Relaxed structures from a DFT study of the etch step (*Si)SiF3 + F(g) → *Si• + SiF4(g) (F• breaking the last Si-Si back bond; once the site has reacted with 2 HF) on Si(110), with one H on each top Si atom

They can include metastable forms and reference structures, such as a clean host or a free molecule. Learned potentials proposed many of the starting structures, and made any amorphous part.

A slab (F3H25Si60), relaxed in r2SCAN+rVV10 with the first 24 atoms held:
88
Lattice="11.531 0 0 0 10.8715 0 0 0 22.5" pbc="T T F"
H 0 0.874 6
H 3.844 0.874 6
H 7.687 0.874 6
H 1.922 3.203 6
H 5.766 3.203 6
H 9.609 3.203 6
H 0 6.309 6
H 3.844 6.309 6
H 7.687 6.309 6
H 1.922 8.639 6
H 5.766 8.639 6
H 9.609 8.639 6
Si 0 0 7.214
Si 3.844 0 7.214
Si 7.687 0 7.214
Si 1.922 4.077 7.214
Si 5.766 4.077 7.214
Si 9.609 4.077 7.214
Si 0 5.436 7.214
Si 3.844 5.436 7.214
Si 7.687 5.436 7.214
Si 1.922 9.513 7.214
Si 5.766 9.513 7.214
Si 9.609 9.513 7.214
Si 0.009 1.389 9.102
Si 3.853 1.366 9.129
Si 7.674 1.368 9.127
Si 1.939 2.721 9.121
Si 9.6 2.713 9.116
Si 0 6.788 9.118
Si 3.854 6.775 9.146
Si 7.672 6.783 9.126
Si 1.926 8.141 9.119
Si 9.605 8.144 9.114
Si 5.76 8.153 9.128
Si 5.765 2.742 9.197
Si 3.831 0.002 11.039
Si 7.678 0.008 11.038
Si 0.011 0.054 11.014
Si 9.594 4.059 11.033
Si 0.004 5.384 11.001
Si 1.902 9.536 11.005
Si 5.754 9.527 11.035
Si 9.632 9.575 10.972
Si 1.937 4.05 11.055
Si 3.847 5.419 11.088
Si 7.683 5.428 11.051
Si 5.765 4.055 11.217
Si 7.759 6.925 12.842
Si 9.693 8.19 12.823
Si 0.003 6.769 12.865
Si 3.833 6.844 12.948
Si 1.889 8.15 12.882
Si 5.775 8.178 12.946
Si 3.799 1.27 13.021
Si 7.713 1.28 13.018
Si 11.524 1.386 12.958
Si 1.933 2.725 13.004
Si 9.583 2.716 12.963
Si 5.747 2.584 13.174
H 6.491 4.892 14.384
Si 7.746 5.602 14.721
Si 9.555 4.134 14.83
Si 11.466 5.467 14.799
Si 1.837 9.444 14.818
Si 9.696 9.408 14.788
Si 11.521 10.86 14.834
Si 1.851 4.149 14.881
Si 5.785 9.468 14.904
Si 3.778 10.706 14.898
Si 7.791 10.713 14.887
Si 3.517 5.803 15.019
Si 5.639 2.848 15.565
H 4.825 5.42 15.596
H 2.984 6.84 15.941
H 7.558 6.363 15.984
H 11.472 6.358 15.999
H 9.749 8.486 15.963
H 1.714 8.595 16.036
H 8.063 0.647 16.106
H 3.607 0.653 16.127
H 11.509 0.821 16.075
H 1.73 3.332 16.12
H 9.525 3.318 16.08
H 5.778 8.526 16.064
F 5.91 1.405 16.172
F 4.202 3.133 16.168
F 6.636 3.715 16.445

A slab (F3H25Si60), relaxed in r2SCAN+rVV10 with the first 24 atoms held:
88
Lattice="11.531 0 0 0 10.8715 0 0 0 22.5" pbc="T T F"
H 0 0.874 6
H 3.844 0.874 6
H 7.687 0.874 6
H 1.922 3.203 6
H 5.766 3.203 6
H 9.609 3.203 6
H 0 6.309 6
H 3.844 6.309 6
H 7.687 6.309 6
H 1.922 8.639 6
H 5.766 8.639 6
H 9.609 8.639 6
Si 0 0 7.214
Si 3.844 0 7.214
Si 7.687 0 7.214
Si 1.922 4.077 7.214
Si 5.766 4.077 7.214
Si 9.609 4.077 7.214
Si 0 5.436 7.214
Si 3.844 5.436 7.214
Si 7.687 5.436 7.214
Si 1.922 9.513 7.214
Si 5.766 9.513 7.214
Si 9.609 9.513 7.214
Si 0 1.385 9.105
Si 3.855 1.363 9.135
Si 7.675 1.363 9.135
Si 1.933 2.714 9.12
Si 9.598 2.714 9.12
Si 0 6.789 9.123
Si 3.851 6.784 9.13
Si 7.679 6.784 9.13
Si 1.925 8.147 9.119
Si 9.606 8.147 9.119
Si 5.765 8.155 9.13
Si 5.765 2.738 9.177
Si -0.001 0.046 11.016
Si -0.001 5.39 11.012
Si 3.842 5.409 11.042
Si 7.688 5.409 11.042
Si 5.765 9.529 11.039
Si 1.908 9.561 10.991
Si 9.622 9.561 10.991
Si 3.845 0.02 11.066
Si 7.685 0.019 11.066
Si 1.928 4.045 11.052
Si 9.602 4.045 11.052
Si 5.765 4.048 11.176
Si -0.001 6.782 12.879
Si 3.79 6.874 12.86
Si 7.74 6.874 12.86
Si 5.765 8.149 12.933
Si 1.867 8.186 12.862
Si 9.663 8.187 12.862
Si 3.841 1.311 13.047
Si 7.689 1.311 13.047
Si -0.001 1.353 12.975
Si 1.931 2.7 12.991
Si 9.599 2.7 12.991
Si 5.765 2.673 13.154
H 4.814 4.79 14.59
H 6.714 4.793 14.59
Si 11.53 5.483 14.822
Si 3.596 5.637 14.808
Si 7.934 5.637 14.808
Si 1.877 9.431 14.827
Si 9.652 9.431 14.827
Si 1.86 4.107 14.872
Si 9.669 4.107 14.872
Si 5.764 9.429 14.883
Si 3.809 10.72 14.909
Si 7.72 10.72 14.909
Si -0.001 10.825 14.863
Si 5.765 3.475 15.479
F 4.486 2.658 15.991
F 7.047 2.661 15.991
H -0.001 6.366 16.027
H 3.766 6.433 16.048
H 7.764 6.434 16.048
H 1.824 8.501 15.996
H 9.705 8.501 15.996
H -0.001 0.808 16.089
H 1.864 3.324 16.138
H 9.666 3.324 16.138
H 5.764 8.503 16.056
H 3.72 0.554 16.21
H 7.808 0.555 16.21
F 5.764 4.599 16.639

A slab (F3H25Si60), relaxed in r2SCAN+rVV10 with the first 24 atoms held:
88
Lattice="11.531 0 0 0 10.8715 0 0 0 25" pbc="T T F"
H 0 0.874 6
H 3.844 0.874 6
H 7.687 0.874 6
H 1.922 3.203 6
H 5.766 3.203 6
H 9.609 3.203 6
H 0 6.309 6
H 3.844 6.309 6
H 7.687 6.309 6
H 1.922 8.639 6
H 5.766 8.639 6
H 9.609 8.639 6
Si 0 0 7.214
Si 3.844 0 7.214
Si 7.687 0 7.214
Si 1.922 4.077 7.214
Si 5.766 4.077 7.214
Si 9.609 4.077 7.214
Si 0 5.436 7.214
Si 3.844 5.436 7.214
Si 7.687 5.436 7.214
Si 1.922 9.513 7.214
Si 5.766 9.513 7.214
Si 9.609 9.513 7.214
Si 0.009 1.388 9.103
Si 3.853 1.366 9.129
Si 7.675 1.368 9.127
Si 1.939 2.721 9.121
Si 9.6 2.713 9.116
Si 0 6.788 9.119
Si 3.854 6.775 9.146
Si 7.672 6.784 9.126
Si 1.925 8.141 9.12
Si 9.605 8.144 9.114
Si 5.76 8.153 9.128
Si 5.765 2.742 9.196
Si 3.83 0.003 11.039
Si 7.678 0.007 11.038
Si 0.011 0.054 11.014
Si 9.594 4.059 11.033
Si 0.004 5.384 11.001
Si 7.684 5.429 11.05
Si 1.903 9.535 11.006
Si 5.754 9.527 11.034
Si 9.632 9.576 10.971
Si 1.937 4.049 11.055
Si 3.847 5.419 11.087
Si 5.765 4.056 11.215
Si 7.76 6.926 12.841
Si 9.695 8.191 12.822
Si 0.003 6.769 12.865
Si 3.834 6.842 12.948
Si 1.891 8.149 12.884
Si 5.775 8.178 12.945
Si 3.8 1.27 13.022
Si 7.713 1.279 13.018
Si 11.524 1.387 12.958
Si 1.933 2.725 13.005
Si 9.582 2.716 12.962
Si 5.747 2.586 13.171
H 6.488 4.898 14.385
Si 7.745 5.604 14.721
Si 9.552 4.133 14.829
Si 11.462 5.467 14.799
Si 1.837 9.445 14.818
Si 9.697 9.408 14.787
Si 11.522 10.861 14.833
Si 1.848 4.15 14.882
Si 5.785 9.467 14.905
Si 3.779 10.706 14.9
Si 7.792 10.711 14.888
Si 3.512 5.805 15.02
Si 5.64 2.85 15.56
H 4.816 5.418 15.604
H 2.978 6.847 15.937
H 7.56 6.366 15.984
H 11.467 6.358 15.998
H 9.753 8.486 15.962
H 1.713 8.6 16.039
H 8.064 0.644 16.108
H 3.608 0.651 16.129
H 11.51 0.821 16.075
H 1.726 3.332 16.119
H 9.524 3.318 16.079
H 5.779 8.523 16.064
F 5.912 1.407 16.164
F 4.199 3.132 16.157
F 6.632 3.719 16.443

A slab (F4H25Si60, net moment 1 μB), relaxed in r2SCAN+rVV10 with the first 24 atoms held:
89
Lattice="11.531 0 0 0 10.8715 0 0 0 25" pbc="T T F"
H 0 0.874 6
H 3.844 0.874 6
H 7.687 0.874 6
H 1.922 3.203 6
H 5.766 3.203 6
H 9.609 3.203 6
H 0 6.309 6
H 3.844 6.309 6
H 7.687 6.309 6
H 1.922 8.639 6
H 5.766 8.639 6
H 9.609 8.639 6
Si 0 0 7.214
Si 3.844 0 7.214
Si 7.687 0 7.214
Si 1.922 4.077 7.214
Si 5.766 4.077 7.214
Si 9.609 4.077 7.214
Si 0 5.436 7.214
Si 3.844 5.436 7.214
Si 7.687 5.436 7.214
Si 1.922 9.513 7.214
Si 5.766 9.513 7.214
Si 9.609 9.513 7.214
Si 0.001 1.362 9.126
Si 3.846 1.359 9.131
Si 7.686 1.359 9.133
Si 1.925 2.718 9.128
Si 5.766 2.721 9.127
Si 9.608 2.718 9.128
Si 0 6.792 9.126
Si 3.845 6.791 9.138
Si 7.686 6.796 9.125
Si 1.922 8.147 9.124
Si 5.764 8.155 9.132
Si 9.61 8.151 9.125
Si 0.002 -0.001 11.039
Si 1.925 4.076 11.048
Si 5.768 4.08 11.05
Si 9.607 4.079 11.046
Si 0.002 5.432 11.044
Si 7.689 5.442 11.045
Si 1.916 9.506 11.038
Si 9.612 9.514 11.038
Si 3.836 10.864 11.044
Si 3.845 5.435 11.067
Si 5.763 9.513 11.056
Si 7.688 10.87 11.054
Si 5.755 2.658 12.898
Si 3.831 1.349 12.969
Si 0.001 1.358 12.956
Si 7.692 1.358 12.982
Si 1.922 2.719 12.967
Si 9.615 2.715 12.961
Si 0.005 6.79 12.961
Si 3.847 6.793 12.992
Si 7.697 6.815 12.956
Si 1.923 8.154 12.961
Si 5.765 8.161 12.983
Si 9.623 8.157 12.954
H 6.605 4.337 14.411
Si 7.673 5.335 14.766
Si 11.526 -0.001 14.869
Si 1.897 4.07 14.884
Si 9.624 4.074 14.874
Si 11.523 5.424 14.872
Si 1.909 9.524 14.873
Si 5.768 9.526 14.899
Si 9.619 9.509 14.867
Si 3.835 10.856 14.88
Si 7.702 10.851 14.886
Si 3.644 5.614 15.02
H 4.905 4.991 15.48
H 7.752 0.833 16.11
H 3.802 0.868 16.088
H 11.523 0.872 16.083
H 1.873 3.198 16.097
H 9.613 3.206 16.092
H 7.332 5.998 16.057
H 0.005 6.296 16.086
H 3.257 6.616 16.056
H 5.763 8.645 16.106
H 9.623 8.627 16.075
H 1.882 8.665 16.094
F 5.98 2.756 16.418
Si 5.513 2.561 17.896
F 4.029 3.02 18.039
F 5.644 1.058 18.294
F 6.413 3.424 18.832

A slab (H25Si59, net moment 1 μB), relaxed in r2SCAN+rVV10 with the first 24 atoms held:
84
Lattice="11.531 0 0 0 10.8715 0 0 0 25" pbc="T T F"
H 0 0.874 6
H 3.844 0.874 6
H 7.687 0.874 6
H 1.922 3.203 6
H 5.766 3.203 6
H 9.609 3.203 6
H 0 6.31 6
H 3.844 6.31 6
H 7.687 6.31 6
H 1.922 8.639 6
H 5.766 8.639 6
H 9.609 8.639 6
Si 0 0 7.214
Si 3.844 0 7.214
Si 7.687 0 7.214
Si 1.922 4.077 7.214
Si 5.766 4.077 7.214
Si 9.609 4.077 7.214
Si 0 5.436 7.214
Si 3.844 5.436 7.214
Si 7.687 5.436 7.214
Si 1.922 9.513 7.214
Si 5.766 9.513 7.214
Si 9.609 9.513 7.214
Si 0.001 1.361 9.127
Si 3.845 1.36 9.131
Si 7.686 1.36 9.132
Si 1.923 2.718 9.129
Si 5.766 2.721 9.128
Si 9.609 2.718 9.127
Si 0 6.793 9.126
Si 3.845 6.792 9.137
Si 7.686 6.796 9.127
Si 1.921 8.148 9.124
Si 5.765 8.155 9.131
Si 9.61 8.151 9.126
Si 1.922 4.078 11.048
Si 9.609 4.079 11.044
Si 0.001 5.437 11.047
Si 7.69 5.439 11.046
Si 1.916 9.507 11.039
Si 9.612 9.511 11.043
Si 0.001 10.87 11.041
Si 3.838 10.861 11.042
Si 7.69 10.869 11.049
Si 5.766 4.083 11.05
Si 3.843 5.436 11.065
Si 5.766 9.511 11.054
Si 5.752 2.653 12.891
Si 3.83 1.343 12.967
Si 0 1.361 12.956
Si 7.691 1.359 12.974
Si 1.924 2.718 12.964
Si 9.614 2.719 12.96
Si 0.004 6.798 12.965
Si 3.845 6.795 12.99
Si 7.694 6.8 12.964
Si 1.924 8.162 12.964
Si 5.766 8.153 12.977
Si 9.614 8.158 12.966
H 6.611 4.383 14.632
Si 7.716 5.371 14.823
Si 11.523 0.006 14.87
Si 1.91 4.071 14.88
Si 9.645 4.074 14.874
Si 0.008 5.424 14.868
Si 1.908 9.533 14.876
Si 5.763 9.522 14.885
Si 9.609 9.525 14.877
Si 3.839 10.861 14.884
Si 7.685 10.864 14.884
Si 3.641 5.629 15.024
H 4.901 5.031 15.518
H 3.216 6.638 16.037
H 3.846 0.876 16.088
H 7.685 0.87 16.095
H 11.523 0.881 16.081
H 1.887 3.205 16.098
H 9.645 3.203 16.088
H 7.494 6.122 16.092
H 0.016 6.292 16.086
H 5.766 8.645 16.097
H 9.615 8.647 16.087
H 1.879 8.678 16.099

A slab (H25Si59, net moment 1 μB), relaxed in r2SCAN+rVV10 with the first 24 atoms held:
84
Lattice="11.531 0 0 0 10.8715 0 0 0 25" pbc="T T F"
H 0 0.874 6
H 3.844 0.874 6
H 7.687 0.874 6
H 1.922 3.203 6
H 5.766 3.203 6
H 9.609 3.203 6
H 0 6.309 6
H 3.844 6.309 6
H 7.687 6.309 6
H 1.922 8.639 6
H 5.766 8.639 6
H 9.609 8.639 6
Si 0 0 7.214
Si 3.844 0 7.214
Si 7.687 0 7.214
Si 1.922 4.077 7.214
Si 5.766 4.077 7.214
Si 9.609 4.077 7.214
Si 0 5.436 7.214
Si 3.844 5.436 7.214
Si 7.687 5.436 7.214
Si 1.922 9.513 7.214
Si 5.766 9.513 7.214
Si 9.609 9.513 7.214
Si 0 1.361 9.126
Si 3.845 1.36 9.131
Si 7.686 1.36 9.131
Si 1.923 2.718 9.129
Si 5.765 2.721 9.128
Si 9.609 2.718 9.127
Si 0 6.792 9.126
Si 3.845 6.792 9.137
Si 7.686 6.795 9.126
Si 1.921 8.148 9.124
Si 5.765 8.155 9.131
Si 9.61 8.151 9.126
Si 1.922 4.078 11.048
Si 9.609 4.079 11.044
Si 0.001 5.437 11.047
Si 7.69 5.44 11.046
Si 1.916 9.507 11.039
Si 9.611 9.511 11.043
Si 0.001 10.87 11.041
Si 3.838 10.861 11.042
Si 7.69 10.869 11.049
Si 5.766 4.083 11.05
Si 3.842 5.436 11.065
Si 5.765 9.511 11.054
Si 5.752 2.652 12.891
Si 3.829 1.343 12.968
Si 0 1.359 12.957
Si 7.692 1.359 12.973
Si 1.923 2.718 12.965
Si 9.615 2.718 12.96
Si 0.004 6.798 12.964
Si 3.845 6.794 12.989
Si 7.694 6.801 12.964
Si 1.924 8.161 12.965
Si 5.766 8.153 12.977
Si 9.614 8.159 12.966
H 6.615 4.354 14.571
Si 7.703 5.356 14.809
Si 11.524 0.004 14.871
Si 1.907 4.072 14.881
Si 9.642 4.075 14.875
Si 0.005 5.426 14.869
Si 1.909 9.532 14.877
Si 5.763 9.522 14.884
Si 9.608 9.525 14.878
Si 3.839 10.86 14.885
Si 7.684 10.865 14.883
Si 3.646 5.621 15.02
H 4.905 5.005 15.497
H 3.242 6.626 16.045
H 3.845 0.874 16.089
H 7.684 0.871 16.094
H 11.524 0.881 16.082
H 1.883 3.206 16.098
H 9.641 3.204 16.089
H 7.441 6.081 16.084
H 0.014 6.295 16.087
H 5.767 8.646 16.097
H 9.612 8.645 16.087
H 1.881 8.674 16.099
